Relaxed structures: Pm-3m CoGa(110) on R-3c Ni3C(01-12)

6 cells of CoGa(110) on 3 of Ni3C(01-12), with [1-11] along [01-1-1]; the film is strained by +1.9% and −1.8% in the plane and +0.2% along its normal. The learned potential PET-MAD placed the film on the substrate, for up to three pairs of terminations. DFT then relaxed up to 6 Å on each side of the interface, with the rest of the substrate held and the rest of the film rigid, and the same atoms of each slab alone.

The interface (24 C, 36 Co, 36 Ga and 72 Ni atoms), relaxed in r2SCAN+rVV10:
168
Lattice="0 5.0039 0 -13.644 0 0 0 0 38.4" pbc="T T F"
Ni -9.815 0.146 7.299
Ni -5.267 0.146 7.299
Ni -0.719 0.146 7.299
Ni -10.649 2.644 7.299
Ni -6.101 2.644 7.299
Ni -1.553 2.644 7.299
C -13.607 1.788 7.601
C -9.059 1.788 7.601
C -4.511 1.788 7.601
C -11.403 4.29 7.604
C -6.855 4.29 7.604
C -2.307 4.29 7.604
Ni -12.12 0.881 8.174
Ni -7.572 0.881 8.174
Ni -3.024 0.881 8.174
Ni -12.892 3.384 8.173
Ni -8.344 3.384 8.173
Ni -3.796 3.384 8.173
Ni -9.852 1.56 9.349
Ni -5.304 1.56 9.349
Ni -0.756 1.56 9.349
Ni -10.611 4.061 9.348
Ni -6.063 4.061 9.348
Ni -1.515 4.061 9.348
Ni -12.104 2.212 10.416
Ni -7.556 2.212 10.416
Ni -3.008 2.212 10.416
Ni -12.908 4.713 10.415
Ni -8.36 4.713 10.415
Ni -3.812 4.713 10.415
C -13.636 1.322 11.008
C -9.088 1.322 11.008
C -4.54 1.322 11.008
C -11.376 3.824 11.008
C -6.828 3.824 11.008
C -2.28 3.824 11.008
Ni -10.623 0.426 11.593
Ni -6.075 0.426 11.593
Ni -1.527 0.426 11.593
Ni -9.841 2.928 11.593
Ni -5.293 2.928 11.593
Ni -0.745 2.928 11.593
Ni -12.851 1.088 12.673
Ni -8.303 1.088 12.673
Ni -3.755 1.088 12.673
Ni -12.163 3.59 12.673
Ni -7.615 3.59 12.673
Ni -3.067 3.59 12.673
Ni -10.629 1.761 13.765
Ni -6.082 1.761 13.765
Ni -1.534 1.761 13.765
Ni -9.836 4.263 13.765
Ni -5.288 4.263 13.765
Ni -0.741 4.263 13.765
C -9.126 0.851 14.377
C -4.561 0.867 14.353
C -0.01 0.861 14.364
C -11.358 3.366 14.359
C -6.802 3.356 14.371
C -2.256 3.365 14.368
Ni -2.977 0.015 14.823
Ni -8.377 2.478 14.848
Ni -3.844 2.517 14.835
Ni -12.922 2.496 14.868
Ni -12.087 4.999 14.876
Ni -7.549 4.984 14.852
Ni -5.379 0.667 16.027
Ni -0.85 0.668 16.048
Ni -9.918 0.65 16.092
Ni -10.562 3.137 16.051
Ni -5.997 3.166 16.069
Ni -1.409 3.183 16.053
Ni -7.642 1.306 16.931
Ni -3.122 1.466 16.899
Ni -8.286 3.793 16.907
Ni -3.635 3.964 16.889
Ni -12.267 1.372 16.964
Ni -12.791 3.894 16.982
C -4.524 0.405 17.648
C -9.051 0.327 17.746
C -0.063 0.349 17.697
C -11.362 2.806 17.699
C -6.85 2.893 17.731
C -2.248 2.917 17.686
Ni -5.573 1.687 18.522
Ni -5.654 4.146 18.526
Ni -10.243 1.533 18.614
Ni -1.118 1.652 18.598
Ni -10.295 4.075 18.573
Ni -1.209 4.164 18.66
Ni -3.443 0.513 19.109
Ni -7.909 2.233 19.101
Ni -3.472 2.966 19.058
Ni -7.932 4.731 19.077
Ni -12.568 0.293 19.151
Ni -12.455 2.8 19.157
Ga -6.696 1.018 20.775
Ga -13.619 1.285 20.936
Ga -2.159 2.739 20.922
Ga -9.133 2.969 20.858
Ga -11.294 4.402 20.904
Ga -4.488 4.359 20.879
Co -2.115 0.233 21.036
Co -9.111 0.464 21.001
Co -11.29 1.878 21.049
Co -4.466 1.878 21.014
Co -6.741 3.531 20.974
Co -13.635 3.777 21.036
Co -5.627 0.247 22.936
Ga -3.344 1.082 22.947
Co -7.902 1.964 22.941
Ga -5.623 2.748 22.939
Ga -12.448 2.817 22.95
Ga -7.899 4.47 22.893
Co -12.445 0.311 22.991
Ga -10.171 1.145 23.006
Co -1.075 1.969 23.006
Co -3.347 3.589 22.98
Co -10.174 3.651 22.975
Ga -1.077 4.465 23.026
Ga -6.763 1.116 24.939
Co -9.026 0.28 24.969
Co -2.224 0.29 24.987
Ga -13.58 1.124 24.975
Co -4.492 1.941 24.965
Co -11.31 1.972 24.982
Ga -9.025 2.788 24.953
Ga -2.221 2.788 24.976
Co -13.578 3.621 24.987
Co -6.763 3.62 24.952
Ga -4.496 4.446 24.953
Ga -11.307 4.469 24.969
Co -12.447 0.285 26.961
Co -5.625 0.285 26.961
Ga -10.173 1.121 26.984
Ga -3.351 1.121 26.984
Co -7.899 1.953 26.961
Co -1.077 1.953 26.961
Ga -12.447 2.788 26.984
Ga -5.625 2.788 26.984
Co -10.173 3.621 26.961
Co -3.351 3.621 26.961
Ga -7.899 4.456 26.984
Ga -1.077 4.456 26.984
Co -9.038 0.284 28.944
Co -2.216 0.284 28.944
Co -11.312 1.952 28.944
Co -4.49 1.952 28.944
Co -13.586 3.62 28.944
Co -6.764 3.62 28.944
Ga -13.585 1.119 28.976
Ga -6.763 1.119 28.976
Ga -9.037 2.787 28.976
Ga -2.216 2.787 28.976
Ga -11.312 4.455 28.976
Ga -4.489 4.455 28.976
Co -12.445 0.288 30.865
Co -5.623 0.288 30.865
Co -7.897 1.956 30.865
Co -1.075 1.956 30.865
Co -10.171 3.624 30.865
Co -3.349 3.624 30.865
Ga -10.171 1.123 31.151
Ga -3.349 1.123 31.151
Ga -12.445 2.791 31.151
Ga -5.623 2.791 31.151
Ga -7.897 4.459 31.151
Ga -1.075 4.459 31.151

The strained slab of Pm-3m CoGa(110) alone (36 Co and 36 Ga atoms), relaxed in r2SCAN+rVV10:
72
Lattice="0 5.0039 0 -13.644 0 0 0 0 24" pbc="T T F"
Ga -13.58 1.127 6.826
Ga -6.758 1.127 6.824
Ga -9.032 2.796 6.825
Ga -2.21 2.796 6.831
Ga -11.306 4.465 6.823
Ga -4.484 4.464 6.822
Co -9.032 0.292 7.111
Co -2.211 0.293 7.111
Co -11.306 1.962 7.111
Co -4.484 1.96 7.11
Co -13.579 3.629 7.113
Co -6.757 3.628 7.111
Co -12.444 0.29 9.035
Co -5.624 0.288 9.036
Ga -10.171 1.125 9.001
Ga -3.351 1.123 9.002
Co -7.897 1.956 9.036
Co -1.075 1.957 9.034
Ga -12.445 2.792 9.002
Ga -5.624 2.791 9.002
Co -10.171 3.625 9.035
Co -3.349 3.624 9.034
Ga -7.898 4.46 9.001
Ga -1.075 4.46 9.002
Co -9.033 0.289 11.018
Co -2.211 0.288 11.018
Ga -13.581 1.124 10.993
Ga -6.759 1.124 10.994
Co -11.307 1.958 11.018
Co -4.485 1.958 11.018
Ga -9.033 2.793 10.993
Ga -2.211 2.792 10.993
Co -13.581 3.625 11.018
Co -6.759 3.625 11.018
Ga -11.307 4.46 10.994
Ga -4.485 4.459 10.993
Co -12.444 0.289 12.988
Co -5.622 0.289 12.988
Ga -10.17 1.124 13.011
Ga -3.348 1.124 13.011
Co -7.896 1.956 12.988
Co -1.074 1.956 12.988
Ga -12.444 2.792 13.011
Ga -5.622 2.792 13.011
Co -10.17 3.624 12.988
Co -3.348 3.624 12.988
Ga -7.896 4.46 13.011
Ga -1.074 4.46 13.011
Co -9.035 0.287 14.971
Co -2.213 0.287 14.971
Ga -13.583 1.123 15.003
Ga -6.761 1.123 15.003
Co -11.309 1.955 14.971
Co -4.487 1.955 14.971
Ga -9.035 2.791 15.003
Ga -2.213 2.791 15.003
Co -13.583 3.623 14.971
Co -6.761 3.623 14.971
Ga -11.309 4.459 15.003
Ga -4.487 4.459 15.003
Co -12.443 0.291 16.892
Co -5.62 0.291 16.892
Co -7.894 1.959 16.892
Co -1.073 1.959 16.892
Co -10.168 3.627 16.892
Co -3.347 3.627 16.892
Ga -10.168 1.127 17.178
Ga -3.346 1.127 17.178
Ga -12.442 2.794 17.178
Ga -5.62 2.794 17.178
Ga -7.894 4.462 17.178
Ga -1.072 4.462 17.178

The interface (24 C, 36 Co, 36 Ga and 72 Ni atoms), relaxed in r2SCAN+rVV10:
168
Lattice="0 5.0039 0 -13.644 0 0 0 0 38.4" pbc="T T F"
Ni -10.025 1.508 7.157
Ni -5.477 1.508 7.157
Ni -0.929 1.508 7.157
Ni -10.442 4.01 7.155
Ni -5.894 4.01 7.155
Ni -1.346 4.01 7.155
Ni -12.122 2.223 8.142
Ni -7.574 2.223 8.142
Ni -3.026 2.223 8.142
Ni -12.89 4.725 8.139
Ni -8.342 4.725 8.139
Ni -3.794 4.725 8.139
C -9.113 1.326 8.667
C -4.564 1.326 8.667
C -0.017 1.326 8.667
C -11.352 3.828 8.667
C -6.804 3.828 8.667
C -2.256 3.828 8.667
Ni -10.634 0.421 9.342
Ni -6.086 0.421 9.342
Ni -1.538 0.421 9.342
Ni -9.831 2.924 9.342
Ni -5.283 2.924 9.342
Ni -0.736 2.924 9.342
Ni -12.869 1.103 10.38
Ni -8.321 1.103 10.38
Ni -3.773 1.103 10.38
Ni -12.145 3.605 10.381
Ni -7.597 3.605 10.381
Ni -3.049 3.605 10.381
Ni -10.638 1.758 11.488
Ni -6.09 1.758 11.488
Ni -1.542 1.758 11.488
Ni -9.828 4.26 11.488
Ni -5.28 4.26 11.488
Ni -0.732 4.26 11.488
C -9.096 0.87 12.048
C -4.548 0.87 12.048
C 0 0.87 12.048
C -11.37 3.372 12.048
C -6.822 3.372 12.048
C -2.274 3.372 12.048
Ni -12.903 2.482 12.633
Ni -8.355 2.482 12.633
Ni -3.808 2.482 12.633
Ni -12.111 4.983 12.633
Ni -7.562 4.983 12.633
Ni -3.014 4.983 12.633
Ni -9.889 0.653 13.725
Ni -5.341 0.653 13.725
Ni -0.793 0.653 13.725
Ni -10.577 3.155 13.725
Ni -6.029 3.155 13.725
Ni -1.481 3.155 13.725
Ni -12.079 1.33 14.797
Ni -7.585 1.335 14.817
Ni -3.049 1.322 14.799
Ni -12.858 3.82 14.805
Ni -8.341 3.836 14.812
Ni -3.836 3.846 14.786
C -2.294 2.932 15.345
C -13.619 0.425 15.353
C -9.107 0.435 15.408
C -4.576 0.435 15.416
C -11.342 2.919 15.435
C -6.824 2.94 15.409
Ni -0.705 2.061 15.871
Ni -1.558 4.564 15.873
Ni -5.295 2.047 16.001
Ni -10.621 4.527 16.016
Ni -6.102 4.541 16.039
Ni -9.826 2.025 16.072
Ni -12.82 0.228 17.007
Ni -3.115 2.792 16.978
Ni -8.394 0.117 17.084
Ni -3.853 0.223 17.098
Ni -7.54 2.623 17.084
Ni -12.068 2.684 17.117
Ni -1.599 0.914 17.954
Ni -0.741 3.393 17.967
Ni -10.671 0.831 18.287
Ni -6 0.868 18.29
Ni -5.274 3.471 18.286
Ni -9.988 3.281 18.421
C -2.201 2.554 18.564
C -0.151 5.003 18.561
C -9.195 4.888 18.84
C -6.702 2.449 18.884
C -4.551 0.059 19.099
Ni -8.307 1.504 19.126
Ni -13.158 1.617 19.11
Ni -3.719 1.748 19.122
Ni -7.55 4.042 19.088
C -11.432 2.305 19.175
Ni -12.323 4.056 19.209
Ni -2.906 4.164 19.16
Co -9.228 4.726 20.709
Co -11.392 1.272 20.823
Co -6.665 2.455 20.808
Co -4.45 0.584 20.992
Ga -4.397 3.2 21.018
Ga -6.792 0.024 21.065
Ga -13.626 0.178 21.075
Ga -2.158 1.748 21.053
Ga -9.085 2.13 21.167
Ga -11.3 3.684 21.238
Co -13.579 2.739 21.265
Co -2.178 4.256 21.391
Ga -10.176 0.242 23.028
Ga -5.608 1.728 22.993
Ga -7.891 3.515 23.026
Co -7.898 1.005 23.083
Ga -12.425 1.818 23.102
Co -5.611 4.208 23.051
Ga -3.369 0.128 23.165
Co -1.063 0.973 23.179
Co -3.353 2.589 23.181
Co -10.179 2.725 23.164
Ga -1.055 3.451 23.23
Co -12.448 4.365 23.217
Ga -6.756 0.131 25.083
Co -11.297 0.993 25.128
Co -4.507 0.972 25.129
Ga -9.022 1.824 25.116
Co -6.752 2.635 25.085
Ga -11.302 3.501 25.148
Ga -4.499 3.47 25.118
Co -9.027 4.333 25.096
Ga -13.584 0.157 25.161
Ga -2.216 1.801 25.15
Co -13.571 2.639 25.169
Co -2.22 4.311 25.166
Ga -10.171 0.146 27.146
Ga -3.349 0.146 27.146
Co -7.896 0.979 27.124
Co -1.074 0.979 27.124
Ga -12.445 1.814 27.146
Ga -5.623 1.814 27.146
Co -10.17 2.647 27.124
Co -3.348 2.647 27.124
Ga -7.897 3.482 27.146
Ga -1.075 3.482 27.146
Co -12.444 4.315 27.124
Co -5.622 4.315 27.124
Ga -13.583 0.145 29.138
Ga -6.761 0.145 29.138
Co -11.309 0.977 29.106
Co -4.487 0.977 29.106
Ga -9.035 1.813 29.138
Ga -2.213 1.813 29.138
Co -13.583 2.645 29.106
Co -6.761 2.645 29.106
Ga -11.309 3.481 29.138
Ga -4.487 3.481 29.138
Co -9.035 4.313 29.106
Co -2.213 4.313 29.106
Co -7.895 0.982 31.028
Co -1.073 0.982 31.028
Co -10.169 2.65 31.028
Co -3.347 2.65 31.028
Co -12.443 4.318 31.028
Co -5.621 4.318 31.028
Ga -10.168 0.149 31.314
Ga -3.347 0.149 31.314
Ga -12.443 1.817 31.314
Ga -5.621 1.817 31.314
Ga -7.894 3.485 31.314
Ga -1.073 3.485 31.314
